Relaxed structures from a DFT study of Ag substituting for Ni at the (110) twin boundary in MnP-type NiSi

They can include metastable forms and reference structures, such as a clean host or a free molecule. Learned potentials proposed many of the starting structures, and made any amorphous part.

A periodic cell (AgNi47Si48), relaxed in r2SCAN:
96
Lattice="10.2221 0 0 0 10.034 0 0 0 11.1379" pbc="T T T"
Si 0.913 0.837 0.453
Si 6.025 0.838 0.46
Si 0.912 4.193 0.451
Si 6.01 4.192 0.457
Si 0.912 7.517 0.45
Si 6.01 7.517 0.458
Ni 2.523 2.517 1.03
Ni 7.61 2.559 1.026
Ni 2.513 5.856 1.047
Ni 2.523 9.193 1.03
Ni 7.61 9.152 1.026
Ni 7.625 5.855 1.053
Ni 5.072 2.503 1.727
Ni 10.186 2.528 1.701
Ni 5.07 5.854 1.731
Ni 10.181 5.854 1.734
Ni 5.072 9.205 1.727
Ni 10.187 9.179 1.701
Si 8.462 0.838 2.191
Si 3.462 0.838 2.315
Si 3.491 4.198 2.303
Si 8.582 4.188 2.326
Si 3.492 7.512 2.303
Si 8.582 7.522 2.326
Si 6.752 2.516 3.247
Si 1.731 2.598 3.195
Si 1.632 5.854 3.244
Si 6.744 5.854 3.237
Si 1.731 9.111 3.196
Si 6.752 9.192 3.247
Ag 0.032 0.838 3.804
Ni 5.146 0.838 3.836
Ni 0.04 4.164 3.838
Ni 5.152 4.179 3.836
Ni 0.04 7.546 3.838
Ni 5.152 7.531 3.836
Ni 2.599 0.837 4.516
Ni 7.686 0.837 4.521
Ni 2.608 4.213 4.525
Ni 7.686 4.203 4.521
Ni 2.609 7.495 4.525
Ni 7.686 7.505 4.521
Si 4.194 2.511 5.104
Si 4.213 5.854 5.111
Si 9.312 5.854 5.101
Si 4.194 9.198 5.104
Si 9.246 2.61 5.201
Si 9.246 9.099 5.2
Si 6.009 0.838 6.038
Si 0.921 4.185 6.036
Si 6.007 4.186 6.038
Si 0.921 7.524 6.036
Si 6.007 7.524 6.038
Si 1.002 0.838 6.19
Ni 2.53 2.539 6.63
Ni 2.518 5.855 6.621
Ni 7.622 5.855 6.62
Ni 2.53 9.171 6.63
Ni 7.585 2.519 6.654
Ni 7.585 9.191 6.654
Ni 5.064 2.51 7.308
Ni 10.177 2.527 7.33
Ni 5.069 5.854 7.307
Ni 10.18 5.854 7.298
Ni 5.064 9.198 7.308
Ni 10.177 9.181 7.33
Si 3.466 0.838 7.887
Si 8.566 0.838 7.896
Si 3.471 4.194 7.899
Si 8.568 4.194 7.902
Si 3.471 7.516 7.899
Si 8.568 7.515 7.902
Si 1.647 2.516 8.831
Si 6.74 2.513 8.84
Si 1.641 5.854 8.813
Si 6.751 5.854 8.815
Si 1.646 9.193 8.83
Si 6.74 9.196 8.84
Ni 0.034 0.838 9.401
Ni 5.147 0.838 9.405
Ni 0.038 4.191 9.4
Ni 5.149 4.19 9.405
Ni 0.038 7.519 9.4
Ni 5.149 7.52 9.405
Ni 2.596 0.837 10.084
Ni 7.704 0.837 10.093
Ni 2.598 4.189 10.087
Ni 7.701 4.194 10.089
Ni 2.598 7.52 10.087
Ni 7.701 7.515 10.089
Si 4.203 2.512 10.664
Si 9.306 2.519 10.66
Si 4.193 5.855 10.672
Si 9.307 5.854 10.674
Si 4.203 9.197 10.664
Si 9.306 9.19 10.66

A periodic cell (AgNi71Si72), relaxed in r2SCAN with the first 24 atoms held:
144
Lattice="5.5689 6.1081 0 -5.5689 6.1081 0 0 0 25.0817" pbc="T T T"
Ni -0.311 5.533 0.007
Ni -0.311 11.641 0.007
Si -0.963 3.313 0.412
Si -0.963 9.421 0.412
Si -1.763 7.01 0.972
Si 3.806 7.011 0.972
Ni 0.387 1.621 1.335
Ni -2.457 4.832 1.305
Ni 3.112 4.832 1.305
Ni 0.387 7.729 1.335
Si -4.619 5.471 1.932
Si 0.95 5.47 1.932
Si -1.834 2.417 23.15
Si -1.834 8.524 23.15
Ni -2.398 4.675 23.747
Ni 3.171 4.675 23.747
Ni 0.327 1.778 23.777
Ni 0.327 7.886 23.777
Si 1.022 3.957 24.109
Si 1.022 10.065 24.109
Si -3.747 6.367 24.67
Si 1.822 6.367 24.67
Ni -3.096 8.587 25.075
Ni 2.473 8.587 25.075
Si 1.885 3.087 2.231
Si 1.886 9.196 2.229
Ni -0.35 3.77 2.726
Ni -0.351 9.879 2.721
Ni -3.116 6.91 2.859
Ni 2.453 6.91 2.857
Si -0.909 1.545 3.263
Si -0.91 7.656 3.261
Si -1.846 5.185 3.623
Si 3.721 5.184 3.621
Ni -2.437 2.961 4.183
Ni -5.224 5.942 4.156
Ni 0.345 5.945 4.153
Ni -2.442 9.07 4.181
Si 0.946 3.692 4.635
Si 0.952 9.793 4.621
Si -3.714 7.369 5.079
Si 1.853 7.372 5.077
Ni -0.34 1.997 5.512
Ni -0.342 8.103 5.512
Ni -3.12 5.117 5.556
Ni 2.442 5.122 5.558
Si -0.928 5.842 6.059
Si 4.636 5.846 6.054
Si -1.849 3.403 6.431
Si -1.874 9.502 6.421
Ni 0.34 4.124 6.928
Ni 0.349 10.239 6.89
Ni -2.445 7.24 6.991
Ni 3.126 7.241 6.987
Si 0.924 1.866 7.426
Si 0.924 7.985 7.428
Si -3.727 5.541 7.853
Si 1.821 5.558 7.856
Ni -0.347 6.286 8.321
Ni 5.224 6.272 8.326
Ni 2.45 9.401 8.319
Ni 2.422 3.296 8.351
Si -0.986 10.142 8.739
Si -0.93 4.062 8.866
Si -1.856 7.72 9.262
Si 3.69 7.689 9.251
Ni 0.334 2.353 9.655
Ni 3.101 5.476 9.746
Ni 0.333 8.454 9.665
Ni -2.404 5.49 9.76
Si -4.563 6.254 10.21
Si 0.888 6.146 10.283
Si 1.989 9.805 10.541
Si 1.846 3.766 10.614
Ni -0.331 4.387 11.219
Ni -3.143 7.63 11.217
Ni 2.387 7.599 11.2
Ag -0.354 10.582 11.205
Si -1.001 2.199 11.545
Si -0.996 8.22 11.615
Si -1.853 5.857 12.138
Si 3.626 5.998 12.258
Ni -2.49 3.635 12.545
Ni 0.306 0.612 12.562
Ni 3.084 3.649 12.563
Ni 0.312 6.65 12.565
Si 0.964 2.795 12.974
Si 0.984 8.838 13.083
Si -3.819 5.204 13.531
Si 1.722 5.16 13.573
Ni -0.411 4.468 13.893
Ni 2.453 7.334 13.897
Ni -3.105 7.372 13.854
Ni -0.378 10.577 13.935
Si -0.947 6.732 14.498
Si 4.628 6.724 14.508
Si -1.899 3.004 14.799
Si -1.891 9.114 14.802
Ni 0.344 2.326 15.292
Ni 0.352 8.428 15.338
Ni -2.457 5.296 15.418
Ni 3.108 5.288 15.435
Si 0.887 4.55 15.845
Si 0.918 10.67 15.845
Si -3.714 7.031 16.192
Si 1.85 7.016 16.227
Ni -0.352 6.278 16.733
Ni 5.222 6.276 16.73
Ni 2.434 3.145 16.759
Ni 2.442 9.254 16.767
Si -0.944 2.428 17.212
Si -0.954 8.537 17.227
Si -1.865 4.861 17.65
Si 3.704 4.859 17.654
Ni 0.336 4.133 18.095
Ni -2.454 7.12 18.147
Ni 0.337 10.239 18.092
Ni 3.121 7.12 18.153
Si -4.65 6.405 18.633
Si 0.918 6.404 18.641
Si 1.856 2.737 19.023
Si 1.856 8.843 19.026
Ni -0.34 2.02 19.512
Ni -0.341 8.129 19.517
Ni -3.129 5.008 19.56
Ni 2.441 5.008 19.566
Si -0.93 4.28 20.004
Si -0.928 10.388 20.004
Si -1.846 6.709 20.443
Si 3.726 6.71 20.444
Ni -2.441 2.86 20.927
Ni -5.227 5.99 20.893
Ni 0.341 5.989 20.897
Ni -2.442 8.968 20.926
Si 0.93 2.108 21.453
Si 0.932 8.216 21.457
Si -3.69 4.584 21.815
Si 1.879 4.583 21.816
Ni -0.329 3.843 22.224
Ni -0.329 9.951 22.224
Ni -3.133 6.813 22.357
Ni 2.437 6.812 22.358
Si 4.674 6.135 22.849
Si -0.896 6.136 22.851

A periodic cell (AgNi71Si72), relaxed in r2SCAN with the first 24 atoms held:
144
Lattice="5.5689 6.1081 0 -5.5689 6.1081 0 0 0 25.0817" pbc="T T T"
Ni -0.311 5.533 0.007
Ni -0.311 11.641 0.007
Si -0.963 3.313 0.412
Si -0.963 9.421 0.412
Si -1.763 7.01 0.972
Si 3.806 7.011 0.972
Ni 0.387 1.621 1.335
Ni -2.457 4.832 1.305
Ni 3.112 4.832 1.305
Ni 0.387 7.729 1.335
Si -4.619 5.471 1.932
Si 0.95 5.47 1.932
Si -1.834 2.417 23.15
Si -1.834 8.524 23.15
Ni -2.398 4.675 23.747
Ni 3.171 4.675 23.747
Ni 0.327 1.778 23.777
Ni 0.327 7.886 23.777
Si 1.022 3.957 24.109
Si 1.022 10.065 24.109
Si -3.747 6.367 24.67
Si 1.822 6.367 24.67
Ni -3.096 8.587 25.075
Ni 2.473 8.587 25.075
Si 1.888 3.084 2.232
Si 1.889 9.192 2.23
Ni -0.35 3.764 2.723
Ni -0.349 9.872 2.72
Ni -3.114 6.905 2.861
Ni 2.455 6.903 2.861
Si -0.906 1.538 3.267
Si -0.906 7.648 3.268
Si -1.848 5.175 3.624
Si 3.723 5.174 3.619
Ni -2.439 2.949 4.184
Ni -5.226 5.93 4.161
Ni 0.345 5.932 4.156
Ni -2.442 9.058 4.188
Si 0.939 3.667 4.63
Si 0.952 9.777 4.62
Si -3.712 7.355 5.082
Si 1.858 7.355 5.088
Ni -0.348 1.976 5.523
Ni 2.442 5.094 5.548
Ni -0.338 8.087 5.522
Ni -3.122 5.102 5.559
Si -0.933 5.818 6.056
Si 4.634 5.827 6.063
Si -1.885 3.369 6.444
Si -1.861 9.491 6.446
Ni 0.308 4.074 6.922
Ni 0.364 10.229 6.883
Ni -2.438 7.219 6.995
Ni 3.117 7.204 7.018
Si 0.933 1.833 7.428
Si 0.915 7.956 7.45
Si 1.77 5.508 7.777
Si -3.711 5.524 7.874
Ni -0.36 6.232 8.33
Ni 5.253 6.232 8.327
Ni 2.441 3.254 8.366
Ni 2.421 9.388 8.361
Si -0.812 10.022 8.805
Si -0.924 4.018 8.895
Si 3.717 7.751 9.238
Si -1.884 7.645 9.276
Ni 0.318 2.241 9.651
Ni 0.348 8.355 9.704
Ni -2.436 5.409 9.808
Ag 3.191 5.396 9.86
Si -4.674 6.073 10.315
Si 0.751 6.121 10.364
Si 1.85 9.799 10.627
Si 1.74 3.604 10.666
Ni -3.165 7.525 11.216
Ni 2.39 7.552 11.227
Ni -0.365 4.319 11.261
Ni -0.281 10.435 11.312
Si -1.02 2.128 11.577
Si -1.026 8.272 11.588
Si -1.829 5.85 12.156
Si 3.78 5.884 12.33
Ni 3.078 3.646 12.547
Ni 0.335 0.584 12.583
Ni -2.47 3.622 12.559
Ni 0.296 6.702 12.598
Si 0.942 2.802 13.008
Si 0.961 8.918 12.975
Si -3.796 5.205 13.544
Si 1.734 5.21 13.547
Ni -0.401 4.502 13.916
Ni -3.117 7.395 13.876
Ni 2.466 7.386 13.867
Ni -0.386 10.615 13.919
Si -0.966 6.76 14.507
Si 4.636 6.771 14.532
Si -1.895 3.036 14.81
Si -1.895 9.145 14.799
Ni 0.349 2.366 15.316
Ni 0.347 8.464 15.294
Ni -2.458 5.325 15.439
Ni 3.112 5.328 15.428
Si 0.905 4.591 15.847
Si 0.908 10.693 15.846
Si -3.716 7.059 16.207
Si 1.849 7.059 16.203
Ni -0.349 6.307 16.733
Ni 5.223 6.303 16.737
Ni 2.44 3.176 16.762
Ni 2.438 9.281 16.766
Si -0.947 2.455 17.224
Si -0.944 8.564 17.212
Si -1.86 4.884 17.658
Si 3.708 4.883 17.653
Ni 0.34 4.155 18.097
Ni -2.446 7.144 18.148
Ni 3.119 7.142 18.148
Ni 0.339 10.261 18.096
Si -4.643 6.426 18.637
Si 0.924 6.425 18.635
Si 1.858 2.754 19.023
Si 1.856 8.863 19.025
Ni -0.338 2.037 19.516
Ni -0.339 8.145 19.512
Ni -3.127 5.025 19.566
Ni 2.442 5.025 19.563
Si -0.93 4.294 20.005
Si -0.929 10.402 20.004
Si -1.841 6.724 20.443
Si 3.727 6.723 20.443
Ni -2.44 2.871 20.927
Ni -5.226 6 20.895
Ni 0.344 6 20.894
Ni -2.44 8.98 20.925
Si 0.934 2.118 21.456
Si 0.933 8.225 21.454
Si -3.693 4.59 21.817
Si 1.878 4.59 21.815
Ni -0.33 3.848 22.224
Ni -0.331 9.956 22.224
Ni -3.133 6.817 22.355
Ni 2.436 6.817 22.355
Si -0.897 6.138 22.849
Si 4.672 6.138 22.849

A periodic cell (AgNi71Si72), relaxed in r2SCAN with the first 24 atoms held:
144
Lattice="5.5689 6.1081 0 -5.5689 6.1081 0 0 0 25.0817" pbc="T T T"
Ni -0.311 5.533 0.007
Ni -0.311 11.641 0.007
Si -0.963 3.313 0.412
Si -0.963 9.421 0.412
Si -1.763 7.01 0.972
Si 3.806 7.011 0.972
Ni 0.387 1.621 1.335
Ni -2.457 4.832 1.305
Ni 3.112 4.832 1.305
Ni 0.387 7.729 1.335
Si -4.619 5.471 1.932
Si 0.95 5.47 1.932
Si -1.834 2.417 23.15
Si -1.834 8.524 23.15
Ni -2.398 4.675 23.747
Ni 3.171 4.675 23.747
Ni 0.327 1.778 23.777
Ni 0.327 7.886 23.777
Si 1.022 3.957 24.109
Si 1.022 10.065 24.109
Si -3.747 6.367 24.67
Si 1.822 6.367 24.67
Ni -3.096 8.587 25.075
Ni 2.473 8.587 25.075
Si 1.889 3.084 2.235
Si 1.888 9.193 2.234
Ni -0.347 3.763 2.728
Ni -0.347 9.872 2.728
Ni -3.114 6.905 2.857
Ni 2.455 6.906 2.857
Si -0.906 1.541 3.268
Si -0.908 7.648 3.266
Si -1.849 5.174 3.623
Si 3.719 5.174 3.622
Ni -2.439 2.952 4.189
Ni -5.223 5.93 4.152
Ni 0.347 5.932 4.151
Ni -2.441 9.058 4.191
Si 0.944 3.676 4.641
Si 0.946 9.784 4.64
Si -3.717 7.354 5.075
Si 1.856 7.354 5.075
Ni -0.338 1.981 5.525
Ni -0.341 8.09 5.518
Ni -3.12 5.098 5.564
Ni 2.447 5.099 5.561
Si -0.919 5.809 6.049
Si 4.638 5.812 6.044
Si -1.858 3.382 6.448
Si -1.866 9.49 6.454
Ni 0.347 4.098 6.943
Ni 0.335 10.208 6.936
Ni -2.435 7.214 6.972
Ni 3.131 7.221 6.983
Si 0.941 1.851 7.435
Si 0.944 7.953 7.416
Si -3.73 5.528 7.862
Si 1.865 5.512 7.863
Ni -0.31 6.22 8.299
Ni 5.205 6.258 8.285
Ni 2.451 3.258 8.39
Ni 2.44 9.383 8.353
Si -0.941 4.024 8.877
Si -0.926 10.138 8.891
Si -1.77 7.661 9.161
Si 3.687 7.672 9.247
Ni 0.311 2.309 9.65
Ni 0.369 8.408 9.634
Ni -2.44 5.424 9.77
Ni 3.146 5.454 9.777
Si -4.8 6.023 10.224
Si 0.875 6.143 10.303
Si 1.794 3.834 10.595
Si 1.847 9.83 10.617
Ni -0.337 4.341 11.221
Ag -3.204 7.539 11.214
Ni 2.408 7.574 11.194
Ni -0.339 10.476 11.256
Si -1.006 2.165 11.56
Si -0.877 8.317 11.575
Si 3.717 5.875 12.129
Si -1.73 5.783 12.233
Ni 3.087 3.65 12.531
Ni 0.265 0.57 12.574
Ni -2.474 3.624 12.55
Ni 0.341 6.705 12.595
Si 0.991 8.928 13.028
Si 0.919 2.829 13.053
Si -3.812 5.225 13.527
Si 1.78 5.216 13.553
Ni -0.391 4.516 13.918
Ni -3.151 7.409 13.929
Ni 2.469 7.395 13.876
Ni -0.392 10.61 13.908
Si -0.971 6.776 14.503
Si 4.619 6.763 14.504
Si -1.891 3.038 14.812
Si -1.899 9.157 14.795
Ni 0.339 2.368 15.334
Ni 0.341 8.468 15.305
Ni -2.465 5.326 15.43
Ni 3.115 5.332 15.438
Si 0.901 10.696 15.837
Si 0.913 4.596 15.852
Si -3.728 7.054 16.224
Si 1.847 7.062 16.205
Ni -0.353 6.307 16.727
Ni 5.218 6.305 16.732
Ni 2.437 3.174 16.766
Ni 2.431 9.286 16.764
Si -0.958 2.456 17.23
Si -0.95 8.565 17.218
Si -1.865 4.887 17.653
Si 3.708 4.883 17.657
Ni 0.335 4.153 18.096
Ni 3.115 7.142 18.15
Ni 0.337 10.263 18.095
Ni -2.451 7.146 18.152
Si -4.651 6.424 18.639
Si 0.917 6.424 18.633
Si 1.853 2.755 19.027
Si 1.853 8.863 19.024
Ni -0.343 2.037 19.519
Ni -0.342 8.145 19.515
Ni -3.131 5.026 19.564
Ni 2.438 5.025 19.564
Si -0.934 4.295 20.004
Si -0.932 10.402 20.004
Si -1.843 6.723 20.445
Si 3.724 6.722 20.444
Ni -2.443 2.871 20.926
Ni -5.228 6 20.896
Ni 0.341 6 20.893
Ni -2.442 8.98 20.927
Si 0.933 2.117 21.457
Si 0.931 8.225 21.455
Si -3.693 4.59 21.816
Si 1.876 4.591 21.816
Ni -0.332 3.849 22.224
Ni -0.332 9.957 22.224
Ni -3.134 6.817 22.357
Ni 2.434 6.818 22.356
Si -0.897 6.138 22.849
Si 4.671 6.139 22.85

A periodic cell (AgNi71Si72), relaxed in r2SCAN with the first 24 atoms held:
144
Lattice="5.5689 6.1081 0 -5.5689 6.1081 0 0 0 25.0817" pbc="T T T"
Ni -0.311 5.533 0.007
Ni -0.311 11.641 0.007
Si -0.963 3.313 0.412
Si -0.963 9.421 0.412
Si -1.763 7.01 0.972
Si 3.806 7.011 0.972
Ni 0.387 1.621 1.335
Ni -2.457 4.832 1.305
Ni 3.112 4.832 1.305
Ni 0.387 7.729 1.335
Si -4.619 5.471 1.932
Si 0.95 5.47 1.932
Si -1.834 2.417 23.15
Si -1.834 8.524 23.15
Ni -2.398 4.675 23.747
Ni 3.171 4.675 23.747
Ni 0.327 1.778 23.777
Ni 0.327 7.886 23.777
Si 1.022 3.957 24.109
Si 1.022 10.065 24.109
Si -3.747 6.367 24.67
Si 1.822 6.367 24.67
Ni -3.096 8.587 25.075
Ni 2.473 8.587 25.075
Si 1.889 3.085 2.234
Si 1.887 9.194 2.235
Ni -0.347 3.763 2.733
Ni -0.348 9.874 2.729
Ni -3.112 6.903 2.852
Ni 2.453 6.904 2.858
Si -0.91 1.534 3.26
Si -0.905 7.648 3.266
Si -1.852 5.172 3.632
Si 3.715 5.173 3.632
Ni -2.443 2.947 4.19
Ni -5.227 5.923 4.158
Ni 0.343 5.927 4.156
Ni -2.437 9.059 4.19
Si 0.946 3.676 4.646
Si 0.943 9.78 4.645
Si -3.693 7.337 5.056
Si 1.85 7.348 5.078
Ni -0.348 1.975 5.498
Ni -0.344 8.082 5.522
Ni -3.117 5.087 5.579
Ni 2.444 5.092 5.579
Si -0.916 5.801 6.067
Si 4.644 5.815 6.071
Si -1.865 3.361 6.452
Si -1.851 9.488 6.454
Ni 0.342 10.205 6.942
Ni 0.336 4.077 6.967
Ni -2.424 7.208 6.993
Ni 3.113 7.209 6.983
Si 0.979 1.809 7.325
Si 0.913 7.946 7.435
Si -3.739 5.527 7.891
Si 1.839 5.506 7.883
Ni -0.347 6.25 8.341
Ni 5.215 6.229 8.339
Ni 2.471 3.261 8.364
Ni 2.411 9.373 8.358
Si -1.029 4.096 8.839
Si -0.913 10.111 8.899
Si -1.884 7.648 9.277
Si 3.537 7.596 9.254
Ag 0.354 2.269 9.689
Ni 0.327 8.368 9.685
Ni -2.46 5.43 9.836
Ni 3.145 5.408 9.791
Si -4.657 5.973 10.345
Si 0.869 6.066 10.309
Si 1.849 9.768 10.631
Si 1.931 3.784 10.717
Ni -3.156 7.53 11.239
Ni 2.361 7.519 11.235
Ni -0.339 4.324 11.275
Ni -0.335 10.399 11.271
Si -1.02 8.237 11.586
Si -1.124 2.147 11.736
Si 3.743 5.819 12.127
Si -1.827 5.849 12.169
Ni 0.302 0.584 12.554
Ni 3.115 3.616 12.614
Ni -2.51 3.652 12.593
Ni 0.309 6.676 12.575
Si 0.964 2.804 12.978
Si 0.93 8.91 12.995
Si -3.826 5.231 13.553
Si 1.769 5.218 13.55
Ni -0.382 4.499 13.905
Ni -3.111 7.398 13.877
Ni 2.467 7.406 13.861
Ni -0.395 10.616 13.914
Si -0.945 6.756 14.498
Si 4.628 6.761 14.496
Si -1.886 3.039 14.816
Si -1.881 9.138 14.83
Ni 0.348 2.364 15.308
Ni 0.348 8.466 15.307
Ni -2.456 5.331 15.426
Ni 3.118 5.334 15.427
Si 0.911 4.59 15.843
Si 0.905 10.695 15.844
Si -3.718 7.062 16.202
Si 1.854 7.06 16.2
Ni -0.344 6.306 16.729
Ni 5.224 6.308 16.73
Ni 2.439 3.177 16.769
Ni 2.439 9.286 16.764
Si -0.944 2.455 17.219
Si -0.943 8.562 17.222
Si -1.857 4.886 17.65
Si 3.713 4.887 17.652
Ni 0.341 4.154 18.095
Ni -2.447 7.141 18.146
Ni 3.122 7.143 18.144
Ni 0.341 10.263 18.096
Si -4.644 6.426 18.633
Si 0.925 6.425 18.634
Si 1.858 2.753 19.025
Si 1.858 8.862 19.024
Ni -0.338 2.036 19.515
Ni -0.338 8.144 19.515
Ni -3.126 5.025 19.561
Ni 2.443 5.025 19.561
Si -0.929 4.294 20.003
Si -0.929 10.402 20.004
Si -1.841 6.723 20.442
Si 3.727 6.723 20.441
Ni -2.439 2.872 20.926
Ni -5.225 6.001 20.893
Ni 0.344 6 20.893
Ni -2.439 8.98 20.926
Si 0.934 2.118 21.455
Si 0.934 8.226 21.455
Si -3.692 4.591 21.815
Si 1.878 4.591 21.815
Ni -0.33 3.848 22.224
Ni -0.33 9.957 22.224
Ni -3.133 6.816 22.355
Ni 2.436 6.817 22.355
Si -0.897 6.138 22.849
Si 4.672 6.138 22.849

A periodic cell (AgNi71Si72), relaxed in r2SCAN with the first 24 atoms held:
144
Lattice="5.5689 6.1081 0 -5.5689 6.1081 0 0 0 25.0817" pbc="T T T"
Ni -0.311 5.533 0.007
Ni -0.311 11.641 0.007
Si -0.963 3.313 0.412
Si -0.963 9.421 0.412
Si -1.763 7.01 0.972
Si 3.806 7.011 0.972
Ni 0.387 1.621 1.335
Ni -2.457 4.832 1.305
Ni 3.112 4.832 1.305
Ni 0.387 7.729 1.335
Si -4.619 5.471 1.932
Si 0.95 5.47 1.932
Si -1.834 2.417 23.15
Si -1.834 8.524 23.15
Ni -2.398 4.675 23.747
Ni 3.171 4.675 23.747
Ni 0.327 1.778 23.777
Ni 0.327 7.886 23.777
Si 1.022 3.957 24.109
Si 1.022 10.065 24.109
Si -3.747 6.367 24.67
Si 1.822 6.367 24.67
Ni -3.096 8.587 25.075
Ni 2.473 8.587 25.075
Si 1.887 3.085 2.231
Si 1.887 9.193 2.232
Ni -0.349 3.763 2.726
Ni -0.347 9.871 2.728
Ni -3.114 6.903 2.854
Ni 2.455 6.903 2.854
Si -0.908 1.537 3.262
Si -0.907 7.644 3.262
Si -1.852 5.171 3.626
Si 3.716 5.171 3.627
Ni -2.441 2.948 4.185
Ni -5.226 5.924 4.152
Ni 0.345 5.924 4.152
Ni -2.441 9.055 4.183
Si 0.945 3.671 4.639
Si 0.944 9.782 4.643
Si -3.715 7.347 5.067
Si 1.858 7.347 5.068
Ni -0.345 1.974 5.51
Ni -0.342 8.082 5.508
Ni -3.123 5.091 5.569
Ni 2.447 5.09 5.569
Si -0.923 5.807 6.054
Si 4.647 5.806 6.057
Si -1.859 3.374 6.444
Si -1.855 9.481 6.437
Ni 0.338 4.092 6.937
Ni -2.443 7.208 6.971
Ni 3.13 7.209 6.974
Ni 0.334 10.198 6.951
Si 0.926 1.823 7.404
Si 0.942 7.935 7.397
Si -3.727 5.515 7.869
Si 1.847 5.515 7.873
Ni 2.433 3.255 8.328
Ni -0.334 6.231 8.309
Ni 5.22 6.231 8.316
Ni 2.441 9.372 8.348
Si -0.946 4.019 8.874
Si -0.946 10.137 8.893
Si 3.671 7.634 9.227
Si -1.868 7.652 9.203
Ni 0.302 2.259 9.606
Ni 0.363 8.413 9.581
Ni -2.434 5.431 9.78
Ni 3.113 5.415 9.812
Si -4.67 6.116 10.282
Si 0.878 6.124 10.299
Si 1.727 3.71 10.491
Si 1.832 9.845 10.595
Ni -3.145 7.569 11.134
Ni -0.355 4.382 11.233
Ni 2.384 7.606 11.159
Ni -0.301 10.495 11.233
Si -0.908 8.224 11.425
Si -1.023 2.211 11.505
Si -1.843 5.907 12.128
Si 3.751 6.019 12.11
Ni 0.305 0.606 12.537
Ag 3.121 3.631 12.54
Ni -2.483 3.678 12.529
Ni 0.299 6.725 12.56
Si 0.798 2.793 13.045
Si 0.932 8.976 12.965
Si -3.797 5.259 13.538
Si 1.719 5.343 13.612
Ni 2.457 7.476 13.847
Ni -0.406 4.556 13.924
Ni -3.15 7.444 13.902
Ni -0.357 10.657 13.967
Si -0.972 6.807 14.48
Si 4.609 6.797 14.486
Si -1.898 3.084 14.804
Si -1.838 9.159 14.93
Ni 0.334 2.391 15.335
Ni 0.362 8.493 15.308
Ni -2.453 5.364 15.439
Ni 3.121 5.353 15.449
Si 0.913 4.608 15.858
Si 0.929 10.729 15.86
Si -3.725 7.085 16.221
Si 1.855 7.083 16.205
Ni -0.345 6.329 16.725
Ni 5.219 6.329 16.73
Ni 2.433 3.196 16.804
Ni 2.44 9.307 16.771
Si -0.955 2.478 17.232
Si -0.928 8.573 17.248
Si -1.856 4.909 17.657
Si 3.718 4.906 17.668
Ni 0.339 4.172 18.106
Ni 0.344 10.284 18.107
Ni -2.449 7.16 18.161
Ni 3.118 7.16 18.151
Si -4.649 6.442 18.639
Si 0.922 6.442 18.634
Si 1.849 2.766 19.043
Si 1.857 8.878 19.03
Ni -0.343 2.049 19.522
Ni -0.338 8.157 19.528
Ni -3.129 5.04 19.567
Ni 2.439 5.039 19.568
Si -0.935 4.307 20.007
Si -0.933 10.414 20.012
Si 3.727 6.733 20.447
Si -1.842 6.733 20.45
Ni -2.44 2.881 20.93
Ni -5.227 6.009 20.898
Ni 0.342 6.008 20.895
Ni -2.44 8.989 20.934
Si 0.933 2.124 21.461
Si 0.936 8.233 21.461
Si -3.695 4.596 21.818
Si 1.873 4.597 21.818
Ni -0.333 3.854 22.226
Ni -0.332 9.961 22.227
Ni -3.136 6.82 22.359
Ni 2.434 6.82 22.357
Si -0.899 6.141 22.851
Si 4.67 6.141 22.852
